Relaxed structures: I4/mmm Ba2ZrO4(001) on I-42d CdSnAs2(110)

6 cells of Ba2ZrO4(001) on 2 of CdSnAs2(110), with [010] along [1-10]; the film is strained by +3.5% and −4.4% in the plane and +0.5% along its normal. The learned potential PET-MAD placed the film on the substrate, for up to three pairs of terminations. DFT then relaxed up to 6 Å on each side of the interface, with the rest of the substrate held and the rest of the film rigid, and the same atoms of each slab alone.

The interface (44 As, 36 Ba, 22 Cd, 72 O, 22 Sn and 18 Zr atoms), relaxed in r2SCAN+rVV10:
214
Lattice="5.0674 7.0182 0 -9.7201 7.0182 0 0 0 56" pbc="T T F"
As -4.935 6.305 6.567
As 2.459 6.305 6.567
As -0.15 2.714 6.837
As -2.477 9.732 6.837
Cd -5.174 3.846 7.423
Cd 2.219 3.846 7.423
Sn -2.75 7.201 7.427
Sn 4.644 7.2 7.427
Cd -5.932 6.981 8.956
Cd 1.462 6.981 8.956
Sn -1.194 3.55 9.086
As -8.466 6.177 9.118
As -1.072 6.177 9.118
Sn -3.52 10.568 9.086
As -5.974 9.634 9.158
As 1.42 9.633 9.158
Cd -0.014 0.013 11.304
As 0.027 2.658 11.256
Sn 2.511 3.5 11.285
As -4.835 6.132 11.258
As 2.559 6.132 11.258
Cd -2.34 7.031 11.304
As -2.299 9.677 11.256
Sn 0.185 10.518 11.285
Cd -1.163 3.509 13.435
Sn -6.023 7.018 13.435
Sn 1.371 7.018 13.435
As -5.983 9.634 13.416
As 1.411 9.634 13.416
Cd -3.489 10.527 13.435
As -8.494 6.157 13.455
As -1.1 6.157 13.455
Sn 0 0 15.599
As 0.041 2.616 15.619
Cd -4.86 3.509 15.599
Cd 2.534 3.509 15.599
As -4.797 6.157 15.58
As 2.597 6.157 15.58
Sn -2.326 7.018 15.599
As -2.286 9.634 15.619
As -1.123 6.125 17.744
As -3.449 13.143 17.744
As -3.634 2.648 17.783
Sn -1.163 3.509 17.764
Cd -6.023 7.018 17.764
Cd 1.371 7.018 17.764
As -5.96 9.666 17.783
Sn -3.489 10.527 17.764
Cd 0 0 19.928
As 0.063 2.648 19.908
Sn -4.86 3.509 19.928
Sn 2.534 3.509 19.928
As -4.82 6.125 19.947
As 2.574 6.125 19.947
Cd -2.326 7.018 19.928
As -2.263 9.666 19.908
Cd -1.163 3.509 22.092
As -8.494 6.157 22.111
As -1.1 6.157 22.111
Sn -6.023 7.018 22.092
Sn 1.371 7.018 22.092
As -5.983 9.634 22.072
As 1.411 9.634 22.072
Cd -3.489 10.527 22.092
As 2.636 6.129 24.204
As -4.808 6.155 24.241
Sn -2.34 7.03 24.228
Cd 0.16 10.529 24.214
As 0.044 2.639 24.265
Sn -9.693 7.037 24.265
As -2.328 9.647 24.288
Cd -7.157 10.484 24.317
Sn -1.175 3.548 26.408
As -8.506 6.145 26.441
As -1.088 6.168 26.353
Cd 1.454 6.928 26.401
As 1.429 9.622 26.389
Sn -3.587 10.539 26.417
Cd -5.984 7.015 26.456
As -6.033 9.646 26.58
Sn -5.126 3.861 28.065
Cd -2.704 7.252 28.087
Cd 4.621 7.166 28.248
As -0.079 2.735 28.601
Sn 2.401 3.643 28.699
As 2.287 6.211 28.727
As -2.382 9.841 28.662
As -4.996 6.262 28.843
O -6.736 10.1 30.501
Ba -6.904 7.654 31.643
Ba -4.373 11.107 31.625
O -0.004 0.098 31.779
O -3.296 2.435 31.822
Ba -0.594 2.973 31.842
Ba -3.615 5.467 31.834
Ba -1.207 8.821 31.809
O -1.694 11.825 31.811
O -1.079 6.157 31.866
Ba 2.093 6.71 31.877
O -3.777 8.168 31.855
O 0.886 4.739 33.359
O -5.745 9.499 33.438
Zr -0.078 0.088 33.795
O 1.175 1.907 33.799
Zr -6.613 4.794 33.787
O 3.684 5.332 33.76
O -5.327 6.548 33.826
O -1.722 1.263 33.878
Zr -3.354 2.472 33.857
O -4.985 3.619 33.934
O -2.054 4.194 33.889
Zr -0.785 5.951 33.879
O 0.464 7.709 33.889
Zr -4.072 8.31 33.862
O -2.815 10.055 33.89
Zr 2.429 3.615 34.017
O -8.194 5.979 34.115
O -2.435 7.113 34.228
Ba -0.529 2.967 35.895
Ba -3.766 5.337 35.859
Ba 2.12 6.637 35.896
Ba -6.95 7.623 35.881
Ba -1.147 8.953 35.856
Ba -4.325 11.266 35.884
O -0.171 0.146 36.015
O -3.319 2.441 36.027
O 2.429 3.639 35.97
O -0.522 5.756 35.98
O -4.311 8.461 35.99
O -6.544 4.764 36.056
O -0.458 3.033 38.5
O -3.698 5.372 38.5
O 2.076 6.542 38.5
O -6.938 7.712 38.5
O -1.164 8.881 38.5
O -4.404 11.221 38.5
Ba -0.105 0.112 38.627
Ba -3.345 2.451 38.627
Ba 2.429 3.621 38.627
Ba -6.585 4.79 38.627
Ba -0.811 5.96 38.627
Ba -4.051 8.3 38.627
O -1.725 1.282 40.625
O 1.16 1.862 40.625
Zr -0.457 3.035 40.625
O -4.965 3.621 40.625
O -2.08 4.202 40.625
O 0.809 4.791 40.625
Zr -3.697 5.375 40.625
O 3.694 5.371 40.625
O -8.205 5.96 40.625
O -5.32 6.541 40.625
Zr 2.076 6.545 40.625
O -2.431 7.13 40.625
Zr -6.937 7.714 40.625
O 0.454 7.711 40.625
Zr -1.163 8.884 40.625
O -5.671 9.469 40.625
O -2.786 10.05 40.625
Zr -4.403 11.223 40.625
Ba -0.104 0.112 42.624
Ba -3.344 2.451 42.624
Ba 2.429 3.621 42.624
Ba -6.584 4.791 42.624
Ba -0.811 5.961 42.624
Ba -4.051 8.3 42.624
O -0.457 3.035 42.75
O -3.697 5.375 42.75
O 2.076 6.545 42.75
O -6.938 7.714 42.75
O -1.164 8.884 42.75
O -4.404 11.223 42.75
O 2.386 3.563 45.235
O -0.854 5.903 45.235
O 4.919 7.073 45.235
O -4.094 8.242 45.235
O 1.679 9.412 45.235
O -1.561 11.751 45.235
Ba -0.452 3.051 45.362
Ba -3.692 5.391 45.362
Ba 2.082 6.561 45.362
Ba -6.932 7.73 45.362
Ba -1.158 8.9 45.362
Ba -4.398 11.239 45.362
Zr -0.092 0.135 47.383
O 1.108 1.793 47.398
Zr -3.332 2.475 47.383
Zr 2.442 3.645 47.383
O -2.132 4.133 47.398
O 0.671 4.602 47.356
Zr -6.572 4.814 47.383
O 3.642 5.302 47.398
Zr -0.798 5.984 47.383
O -5.372 6.472 47.398
O -2.569 6.942 47.356
O 0.402 7.642 47.398
O 3.204 8.111 47.356
Zr -4.038 8.323 47.383
O -5.809 9.281 47.356
O -2.838 9.981 47.398
O -0.036 10.451 47.356
O -3.276 12.79 47.356
Ba -0.382 3.165 49.382
Ba -3.622 5.504 49.382
Ba 2.152 6.674 49.382
Ba -6.862 7.844 49.382
Ba -1.088 9.014 49.382
Ba -4.328 11.353 49.382
O 2.329 3.475 49.454
O -0.911 5.814 49.454
O 4.863 6.984 49.454
O -4.151 8.154 49.454
O 1.623 9.323 49.454
O -1.617 11.663 49.454

The strained slab of I4/mmm Ba2ZrO4(001) alone (36 Ba, 72 O and 18 Zr atoms), relaxed in r2SCAN+rVV10:
126
Lattice="5.0674 7.0182 0 -9.7201 7.0182 0 0 0 30.72" pbc="T T F"
O 2.335 3.509 6.526
O -0.902 5.856 6.526
O 4.874 7.025 6.525
O -4.138 8.195 6.526
O 1.63 9.358 6.526
O -1.614 11.696 6.526
Ba -0.395 3.141 6.611
Ba -3.628 5.49 6.608
Ba 2.141 6.657 6.609
Ba -6.876 7.824 6.61
Ba -1.105 8.986 6.612
Ba -4.338 11.331 6.61
Zr -0.101 0.135 8.597
O 1.107 1.801 8.586
Zr -3.344 2.476 8.597
Zr 2.431 3.644 8.599
O -2.148 4.152 8.581
O 0.66 4.602 8.624
Zr -6.581 4.812 8.597
O 3.633 5.316 8.58
Zr -0.806 5.982 8.6
O -5.369 6.478 8.579
O -2.561 6.968 8.625
O 0.408 7.644 8.585
O 3.21 8.137 8.625
Zr -4.049 8.324 8.6
O -5.815 9.292 8.624
O -2.851 9.996 8.587
O -0.049 10.449 8.625
O -3.275 12.804 8.626
Ba -0.465 3.047 10.623
Ba -3.702 5.39 10.624
Ba 2.075 6.561 10.624
Ba -6.942 7.725 10.623
Ba -1.169 8.895 10.624
Ba -4.409 11.239 10.624
O 2.389 3.585 10.74
O -0.853 5.918 10.741
O 4.918 7.087 10.741
O -4.097 8.257 10.741
O 1.68 9.432 10.741
O -1.556 11.772 10.741
O -0.464 3.04 13.237
O -3.704 5.38 13.237
O 2.07 6.549 13.237
O -6.944 7.719 13.237
O -1.17 8.889 13.237
O -4.41 11.228 13.237
Ba -0.11 0.119 13.363
Ba -3.35 2.458 13.363
Ba 2.423 3.628 13.363
Ba -6.59 4.798 13.363
Ba -0.817 5.967 13.363
Ba -4.057 8.307 13.363
O -1.73 1.289 15.361
O 1.154 1.869 15.361
Zr -0.463 3.043 15.361
O -4.97 3.628 15.361
O -2.086 4.209 15.361
O 0.803 4.798 15.361
Zr -3.703 5.382 15.361
O 3.688 5.378 15.361
O -8.21 5.968 15.361
O -5.326 6.548 15.361
Zr 2.071 6.552 15.361
O -2.437 7.137 15.361
Zr -6.943 7.721 15.361
O 0.448 7.718 15.361
Zr -1.169 8.891 15.361
O -5.677 9.477 15.361
O -2.792 10.057 15.361
Zr -4.409 11.231 15.361
Ba -0.11 0.119 17.36
Ba -3.35 2.459 17.36
Ba 2.424 3.628 17.36
Ba -6.59 4.798 17.36
Ba -0.816 5.968 17.36
Ba -4.056 8.307 17.36
O -0.463 3.043 17.486
O -3.703 5.382 17.486
O 2.071 6.552 17.486
O -6.943 7.721 17.486
O -1.169 8.891 17.486
O -4.409 11.23 17.486
O 2.38 3.571 19.971
O -0.86 5.91 19.971
O 4.914 7.08 19.971
O -4.1 8.249 19.971
O 1.674 9.419 19.971
O -1.566 11.759 19.971
Ba -0.458 3.059 20.098
Ba -3.698 5.398 20.098
Ba 2.076 6.568 20.098
Ba -6.938 7.738 20.098
Ba -1.164 8.907 20.098
Ba -4.404 11.247 20.098
Zr -0.097 0.143 22.119
O 1.103 1.8 22.134
Zr -3.337 2.482 22.119
Zr 2.436 3.652 22.119
O -2.137 4.14 22.134
O 0.665 4.609 22.092
Zr -6.577 4.821 22.119
O 3.636 5.309 22.134
Zr -0.804 5.991 22.119
O -5.377 6.479 22.134
O -2.575 6.949 22.092
O 0.396 7.649 22.134
O 3.199 8.119 22.092
Zr -4.044 8.331 22.119
O -5.815 9.288 22.092
O -2.844 9.988 22.134
O -0.041 10.458 22.092
O -3.281 12.798 22.092
Ba -0.388 3.172 24.117
Ba -3.628 5.511 24.117
Ba 2.146 6.681 24.117
Ba -6.868 7.851 24.117
Ba -1.094 9.021 24.117
Ba -4.334 11.36 24.117
O 2.323 3.482 24.19
O -0.917 5.822 24.19
O 4.857 6.991 24.19
O -4.157 8.161 24.19
O 1.617 9.331 24.19
O -1.623 11.67 24.19
